Relaxed structures from a DFT study of SiH2N(CH3)2 adsorbed on Si-terminated C49-TiSi2(021) (axes a < c < b)

They can include metastable forms and reference structures, such as a clean host or a free molecule. Learned potentials proposed many of the starting structures, and made any amorphous part.

A slab (C2H8NSi61Ti30), relaxed in rev-vdW-DF2 with the first 50 atoms held:
102
Lattice="11.7086 0 0 -1.6479 11.592 0 0 0 25" pbc="T T F"
Si 1.822 2.099 6
Si 10.859 4.418 6
Si 8.188 6.736 6
Si 5.517 9.055 6
Si 2.845 11.373 6
Si 8.806 2.053 6.371
Si 6.135 4.371 6.371
Si 3.464 6.689 6.371
Si 0.793 9.008 6.371
Si 9.83 11.326 6.371
Ti 7.108 0.096 7.026
Ti 4.437 2.414 7.026
Ti 1.766 4.732 7.026
Ti -0.906 7.051 7.026
Ti 8.132 9.369 7.026
Ti 11.299 2.226 7.299
Ti 8.627 4.544 7.299
Ti 5.956 6.863 7.299
Ti 3.285 9.181 7.299
Ti 0.614 11.499 7.299
Si 9.6 0.269 7.954
Si 6.929 2.587 7.954
Si 4.258 4.906 7.954
Si 1.586 7.224 7.954
Si -1.085 9.543 7.954
Si 4.876 0.222 8.325
Si 2.205 2.541 8.325
Si -0.466 4.859 8.325
Si 8.571 7.177 8.325
Si 5.9 9.496 8.325
Si 0.732 0.844 9.162
Si 9.77 3.162 9.162
Si 7.098 5.481 9.162
Si 4.427 7.799 9.162
Si 1.756 10.117 9.162
Si 7.717 0.797 9.533
Si 5.045 3.115 9.533
Si 2.374 5.434 9.533
Si -0.297 7.752 9.533
Si 8.74 10.07 9.533
Ti 3.347 1.158 10.188
Ti 0.676 3.477 10.188
Ti 9.713 5.795 10.188
Ti 7.042 8.114 10.188
Ti 4.371 10.432 10.188
Ti 10.209 0.97 10.46
Ti 7.538 3.289 10.46
Ti 4.866 5.607 10.46
Ti 2.195 7.926 10.46
Ti -0.476 10.244 10.46
Si 5.853 1.325 11.134
Si 3.176 3.664 11.13
Si 0.502 5.972 11.132
Si 9.537 8.292 11.13
Si 6.858 10.613 11.139
Si 1.113 1.314 11.491
Si 10.181 3.638 11.51
Si 7.516 5.958 11.508
Si 4.829 8.264 11.498
Si 2.145 10.548 11.485
Si 8.709 1.951 12.329
Si 6.044 4.278 12.337
Si 3.373 6.546 12.334
Si 0.688 8.873 12.324
Si 9.703 11.206 12.312
Si 3.937 1.799 12.737
Si 1.256 4.154 12.832
Si 10.298 6.465 12.802
Si 7.625 8.782 12.8
Si 4.949 11.101 12.893
Ti 8.599 4.499 13.345
Ti 5.897 6.832 13.313
Ti 3.247 9.079 13.338
Ti 0.512 11.444 13.264
Ti 11.241 2.174 13.353
Ti 6.453 2.097 13.575
Ti 3.826 4.277 13.629
Ti 1.122 6.677 13.611
Ti 10.163 9.007 13.606
Ti 7.468 11.321 13.611
Si 2.104 2.365 14.271
Si 2.911 11.522 14.261
Si -0.549 4.777 14.368
Si 8.505 7.094 14.362
Si 5.837 9.365 14.366
Si 8.895 2.147 14.645
Si 0.896 9.121 14.638
Si 9.889 11.411 14.627
Si 6.297 4.633 14.665
Si 3.542 6.742 14.65
H 6.288 2.054 15.42
Si 4.75 2.514 15.541
N 4.491 0.61 16.059
H 6.593 0.245 16.288
H 2.374 0.654 16.331
C 5.661 0.133 16.856
C 3.276 0.327 16.862
H 4.811 3.027 16.956
H 3.872 10.659 17.093
H 1.548 10.84 17.066
H 5.73 0.712 17.79
H 3.354 0.872 17.817

A slab (C2H8NSi61Ti30), relaxed in rev-vdW-DF2 with the first 50 atoms held:
102
Lattice="11.7086 0 0 -1.6479 11.592 0 0 0 25" pbc="T T F"
Si 1.822 2.099 6
Si 10.859 4.418 6
Si 8.188 6.736 6
Si 5.517 9.055 6
Si 2.845 11.373 6
Si 8.806 2.053 6.371
Si 6.135 4.371 6.371
Si 3.464 6.689 6.371
Si 0.793 9.008 6.371
Si 9.83 11.326 6.371
Ti 7.108 0.096 7.026
Ti 4.437 2.414 7.026
Ti 1.766 4.732 7.026
Ti -0.906 7.051 7.026
Ti 8.132 9.369 7.026
Ti 11.299 2.226 7.299
Ti 8.627 4.544 7.299
Ti 5.956 6.863 7.299
Ti 3.285 9.181 7.299
Ti 0.614 11.499 7.299
Si 9.6 0.269 7.954
Si 6.929 2.587 7.954
Si 4.258 4.906 7.954
Si 1.586 7.224 7.954
Si -1.085 9.543 7.954
Si 4.876 0.222 8.325
Si 2.205 2.541 8.325
Si -0.466 4.859 8.325
Si 8.571 7.177 8.325
Si 5.9 9.496 8.325
Si 0.732 0.844 9.162
Si 9.77 3.162 9.162
Si 7.098 5.481 9.162
Si 4.427 7.799 9.162
Si 1.756 10.117 9.162
Si 7.717 0.797 9.533
Si 5.045 3.115 9.533
Si 2.374 5.434 9.533
Si -0.297 7.752 9.533
Si 8.74 10.07 9.533
Ti 3.347 1.158 10.188
Ti 0.676 3.477 10.188
Ti 9.713 5.795 10.188
Ti 7.042 8.114 10.188
Ti 4.371 10.432 10.188
Ti 10.209 0.97 10.46
Ti 7.538 3.289 10.46
Ti 4.866 5.607 10.46
Ti 2.195 7.926 10.46
Ti -0.476 10.244 10.46
Si 5.843 1.352 11.135
Si 3.184 3.658 11.133
Si 0.498 5.975 11.136
Si 9.538 8.292 11.149
Si 6.868 10.608 11.133
Si 1.146 1.318 11.512
Si 10.207 3.609 11.474
Si 7.491 5.937 11.503
Si 4.808 8.288 11.479
Si 2.169 10.598 11.511
Si 8.704 1.933 12.304
Si 3.358 6.56 12.313
Si 0.696 8.903 12.323
Si 9.738 11.215 12.325
Si 6.08 4.315 12.518
Si 3.923 1.832 12.783
Si 1.269 4.146 12.796
Si 10.301 6.469 12.813
Si 7.622 8.79 12.813
Si 4.95 11.11 12.796
Ti 11.245 2.175 13.33
Ti 8.72 4.459 13.269
Ti 5.857 6.933 13.291
Ti 3.241 9.13 13.329
Ti 0.568 11.443 13.333
Ti 6.439 2.045 13.623
Ti 3.777 4.349 13.641
Ti 1.126 6.697 13.609
Ti 10.159 9.01 13.626
Ti 7.491 11.33 13.604
Si 4.772 0.116 14.315
Si 2.077 2.396 14.306
Si -0.508 4.758 14.333
Si 5.806 9.444 14.336
Si 8.497 7.092 14.459
Si 8.87 2.147 14.606
Si 3.552 6.793 14.613
Si 0.875 9.1 14.639
Si 9.907 11.421 14.641
Si 6.943 5.273 14.803
H 4.11 4.178 15.529
Si 5.299 3.149 15.7
N 6.401 4.59 16.481
H 8.094 3.319 16.728
H 4.812 5.984 16.738
H 4.829 2.598 17.02
C 7.51 4.042 17.311
C 5.624 5.538 17.325
H 8.171 4.859 17.635
H 6.286 6.338 17.69
H 7.082 3.539 18.191
H 5.199 4.99 18.18

A slab (C2H8NSi61Ti30), relaxed in rev-vdW-DF2 with the first 50 atoms held:
102
Lattice="11.7086 0 0 -1.6479 11.592 0 0 0 25" pbc="T T F"
Si 1.822 2.099 6
Si 10.859 4.418 6
Si 8.188 6.736 6
Si 5.517 9.055 6
Si 2.845 11.373 6
Si 8.806 2.053 6.371
Si 6.135 4.371 6.371
Si 3.464 6.689 6.371
Si 0.793 9.008 6.371
Si 9.83 11.326 6.371
Ti 7.108 0.096 7.026
Ti 4.437 2.414 7.026
Ti 1.766 4.732 7.026
Ti -0.906 7.051 7.026
Ti 8.132 9.369 7.026
Ti 11.299 2.226 7.299
Ti 8.627 4.544 7.299
Ti 5.956 6.863 7.299
Ti 3.285 9.181 7.299
Ti 0.614 11.499 7.299
Si 9.6 0.269 7.954
Si 6.929 2.587 7.954
Si 4.258 4.906 7.954
Si 1.586 7.224 7.954
Si -1.085 9.543 7.954
Si 4.876 0.222 8.325
Si 2.205 2.541 8.325
Si -0.466 4.859 8.325
Si 8.571 7.177 8.325
Si 5.9 9.496 8.325
Si 0.732 0.844 9.162
Si 9.77 3.162 9.162
Si 7.098 5.481 9.162
Si 4.427 7.799 9.162
Si 1.756 10.117 9.162
Si 7.717 0.797 9.533
Si 5.045 3.115 9.533
Si 2.374 5.434 9.533
Si -0.297 7.752 9.533
Si 8.74 10.07 9.533
Ti 3.347 1.158 10.188
Ti 0.676 3.477 10.188
Ti 9.713 5.795 10.188
Ti 7.042 8.114 10.188
Ti 4.371 10.432 10.188
Ti 10.209 0.97 10.46
Ti 7.538 3.289 10.46
Ti 4.866 5.607 10.46
Ti 2.195 7.926 10.46
Ti -0.476 10.244 10.46
Si 5.85 1.339 11.136
Si 0.505 5.975 11.127
Si 9.529 8.298 11.124
Si 6.865 10.607 11.13
Si 3.161 3.65 11.159
Si 1.12 1.297 11.491
Si 10.184 3.64 11.512
Si 7.516 5.96 11.513
Si 4.848 8.281 11.511
Si 2.168 10.594 11.507
Si 6.052 4.262 12.319
Si 3.374 6.589 12.312
Si 0.701 8.898 12.322
Si 9.725 11.207 12.306
Si 8.732 1.959 12.368
Si 3.977 1.823 12.844
Si 10.293 6.494 12.755
Si 7.622 8.776 12.808
Si 4.953 11.098 12.8
Si 1.248 4.178 12.856
Ti 8.592 4.507 13.344
Ti 5.915 6.817 13.335
Ti 3.242 9.129 13.326
Ti 0.567 11.438 13.319
Ti 11.247 2.182 13.383
Ti 6.476 2.047 13.63
Ti 3.814 4.391 13.57
Ti 1.118 6.695 13.6
Ti 10.162 9.009 13.607
Ti 7.472 11.309 13.579
Si 2.052 2.356 14.275
Si -0.619 4.829 14.341
Si 8.512 7.071 14.347
Si 4.81 0.098 14.361
Si 5.817 9.397 14.351
Si 6.222 4.472 14.631
Si 3.555 6.796 14.62
Si 0.878 9.114 14.637
Si 9.877 11.408 14.616
Si 8.924 2.143 14.707
Si -0.211 2.361 15.974
N 1.737 2.487 16.179
H 1.703 4.613 16.26
H 2.008 0.404 16.53
H 3.267 3.867 16.721
H 11.115 3.549 16.826
C 2.17 3.772 16.787
H 11.275 1.186 16.907
H 3.425 1.421 16.924
C 2.325 1.366 16.956
H 1.864 3.796 17.845
H 1.977 1.432 17.999

A slab (C2H8NSi61Ti30), relaxed in rev-vdW-DF2 with the first 50 atoms held:
102
Lattice="11.7086 0 0 -1.6479 11.592 0 0 0 25" pbc="T T F"
Si 1.822 2.099 6
Si 10.859 4.418 6
Si 8.188 6.736 6
Si 5.517 9.055 6
Si 2.845 11.373 6
Si 8.806 2.053 6.371
Si 6.135 4.371 6.371
Si 3.464 6.689 6.371
Si 0.793 9.008 6.371
Si 9.83 11.326 6.371
Ti 7.108 0.096 7.026
Ti 4.437 2.414 7.026
Ti 1.766 4.732 7.026
Ti -0.906 7.051 7.026
Ti 8.132 9.369 7.026
Ti 11.299 2.226 7.299
Ti 8.627 4.544 7.299
Ti 5.956 6.863 7.299
Ti 3.285 9.181 7.299
Ti 0.614 11.499 7.299
Si 9.6 0.269 7.954
Si 6.929 2.587 7.954
Si 4.258 4.906 7.954
Si 1.586 7.224 7.954
Si -1.085 9.543 7.954
Si 4.876 0.222 8.325
Si 2.205 2.541 8.325
Si -0.466 4.859 8.325
Si 8.571 7.177 8.325
Si 5.9 9.496 8.325
Si 0.732 0.844 9.162
Si 9.77 3.162 9.162
Si 7.098 5.481 9.162
Si 4.427 7.799 9.162
Si 1.756 10.117 9.162
Si 7.717 0.797 9.533
Si 5.045 3.115 9.533
Si 2.374 5.434 9.533
Si -0.297 7.752 9.533
Si 8.74 10.07 9.533
Ti 3.347 1.158 10.188
Ti 0.676 3.477 10.188
Ti 9.713 5.795 10.188
Ti 7.042 8.114 10.188
Ti 4.371 10.432 10.188
Ti 10.209 0.97 10.46
Ti 7.538 3.289 10.46
Ti 4.866 5.607 10.46
Ti 2.195 7.926 10.46
Ti -0.476 10.244 10.46
Si 5.838 1.341 11.138
Si 3.179 3.648 11.142
Si 0.501 5.984 11.129
Si 9.539 8.29 11.134
Si 6.865 10.608 11.133
Si 1.129 1.28 11.485
Si 10.143 3.607 11.473
Si 7.507 5.957 11.506
Si 4.848 8.284 11.51
Si 2.166 10.591 11.508
Si 8.685 1.931 12.325
Si 6.036 4.263 12.312
Si 3.379 6.591 12.306
Si 0.702 8.895 12.322
Si 9.721 11.186 12.308
Si 1.27 4.166 12.804
Si 10.29 6.497 12.828
Si 7.623 8.781 12.812
Si 4.948 11.106 12.811
Si 3.954 1.83 12.869
Ti 11.219 2.135 13.257
Ti 8.573 4.498 13.329
Ti 5.918 6.821 13.334
Ti 3.247 9.137 13.331
Ti 0.573 11.437 13.347
Ti 6.461 2.059 13.613
Ti 3.807 4.397 13.559
Ti 1.141 6.697 13.57
Ti 10.163 8.997 13.608
Ti 7.482 11.328 13.609
Si 1.946 2.343 14.249
Si -0.631 4.61 14.239
Si 4.805 0.115 14.382
Si 8.483 7.083 14.367
Si 5.821 9.413 14.357
Si 8.912 2.175 14.641
Si 6.239 4.481 14.619
Si 3.561 6.812 14.613
Si 0.884 9.104 14.641
Si 9.907 11.417 14.613
H 3.434 4.322 16.064
N 1.812 2.928 16.157
Si 0.485 4.296 16.265
H 3.9 2.626 16.463
C 3.147 3.412 16.62
H 0.414 1.433 16.768
H 2.135 0.957 16.898
H 1.262 5.409 16.892
C 1.42 1.782 17.035
H -0.435 3.753 17.315
H 3.106 3.681 17.688
H 1.423 2.111 18.085

A slab (C2H8NSi61Ti30), relaxed in rev-vdW-DF2 with the first 50 atoms held:
102
Lattice="11.7086 0 0 -1.6479 11.592 0 0 0 25" pbc="T T F"
Si 1.822 2.099 6
Si 10.859 4.418 6
Si 8.188 6.736 6
Si 5.517 9.055 6
Si 2.845 11.373 6
Si 8.806 2.053 6.371
Si 6.135 4.371 6.371
Si 3.464 6.689 6.371
Si 0.793 9.008 6.371
Si 9.83 11.326 6.371
Ti 7.108 0.096 7.026
Ti 4.437 2.414 7.026
Ti 1.766 4.732 7.026
Ti -0.906 7.051 7.026
Ti 8.132 9.369 7.026
Ti 11.299 2.226 7.299
Ti 8.627 4.544 7.299
Ti 5.956 6.863 7.299
Ti 3.285 9.181 7.299
Ti 0.614 11.499 7.299
Si 9.6 0.269 7.954
Si 6.929 2.587 7.954
Si 4.258 4.906 7.954
Si 1.586 7.224 7.954
Si -1.085 9.543 7.954
Si 4.876 0.222 8.325
Si 2.205 2.541 8.325
Si -0.466 4.859 8.325
Si 8.571 7.177 8.325
Si 5.9 9.496 8.325
Si 0.732 0.844 9.162
Si 9.77 3.162 9.162
Si 7.098 5.481 9.162
Si 4.427 7.799 9.162
Si 1.756 10.117 9.162
Si 7.717 0.797 9.533
Si 5.045 3.115 9.533
Si 2.374 5.434 9.533
Si -0.297 7.752 9.533
Si 8.74 10.07 9.533
Ti 3.347 1.158 10.188
Ti 0.676 3.477 10.188
Ti 9.713 5.795 10.188
Ti 7.042 8.114 10.188
Ti 4.371 10.432 10.188
Ti 10.209 0.97 10.46
Ti 7.538 3.289 10.46
Ti 4.866 5.607 10.46
Ti 2.195 7.926 10.46
Ti -0.476 10.244 10.46
Si 5.843 1.34 11.134
Si 0.503 5.973 11.133
Si 9.537 8.295 11.127
Si 6.873 10.61 11.127
Si 3.167 3.645 11.151
Si 1.133 1.302 11.497
Si 10.175 3.64 11.507
Si 7.515 5.959 11.507
Si 4.842 8.272 11.511
Si 2.171 10.586 11.507
Si 8.706 1.942 12.321
Si 6.05 4.264 12.318
Si 3.37 6.586 12.339
Si 0.697 8.892 12.32
Si 9.736 11.216 12.328
Si 1.241 4.173 12.846
Si 10.278 6.477 12.784
Si 7.625 8.785 12.796
Si 4.972 11.088 12.778
Si 3.942 1.819 12.888
Ti 11.239 2.181 13.322
Ti 8.571 4.491 13.33
Ti 5.929 6.809 13.333
Ti 3.242 9.123 13.34
Ti 0.573 11.422 13.326
Ti 6.469 2.038 13.605
Ti 3.786 4.373 13.601
Ti 1.103 6.701 13.599
Ti 10.151 9.005 13.605
Ti 7.495 11.322 13.605
Si 4.852 0.061 14.337
Si -0.621 4.787 14.332
Si 2.027 2.343 14.357
Si 8.491 7.097 14.36
Si 5.834 9.405 14.362
Si 8.891 2.148 14.637
Si 6.208 4.465 14.632
Si 0.865 9.111 14.636
Si 9.929 11.431 14.642
Si 3.608 6.815 14.656
Si 2.833 4.367 16.015
N 2.167 2.565 16.285
H 4.17 1.855 16.405
H 1.564 5.063 16.403
H 0.126 3.064 16.59
H 2.922 0.65 16.847
C 3.205 1.712 16.913
H 0.574 1.402 17.087
C 0.909 2.452 17.056
H 3.731 4.512 17.22
H 3.313 2.003 17.971
H 1.086 2.808 18.083
